Relaxed structures from a DFT study of NbO2 (I41/a)

They can include metastable forms and reference structures, such as a clean host or a free molecule. Learned potentials proposed many of the starting structures, and made any amorphous part.

A crystal (NbO2), relaxed in rev-vdW-DF2:
{"group": "I4_1/a", "origin": 2, "cell": {"a": 9.668, "c": 6.03}, "sites": [["Nb", "16f", 0.0121, 0.006, 0.2754], ["O", "16f", 0.103, 0.4021, 0.0104], ["O", "16f", 0.1081, 0.3844, 0.4826]]}
